Relaxed structures from a DFT study of the gas-phase protolysis SiH2I2 + HCOOH → SiH2IOCHO + HI

They can include metastable forms and fragments. Learned potentials proposed many of the starting structures.

A free molecule (1 C, 3 H, 1 I, 2 O and 1 Si atoms, singlet), relaxed in ωB97X-D3(BJ):
8
pbc="F F F"
O 0.727 1.733 0.193
C 0.783 1.047 -0.79
H 1.33 1.314 -1.715
O 0.182 -0.151 -0.91
Si -0.713 -0.771 0.376
H -1.33 -1.986 -0.186
H -1.71 0.212 0.836
I 0.73 -1.398 2.195
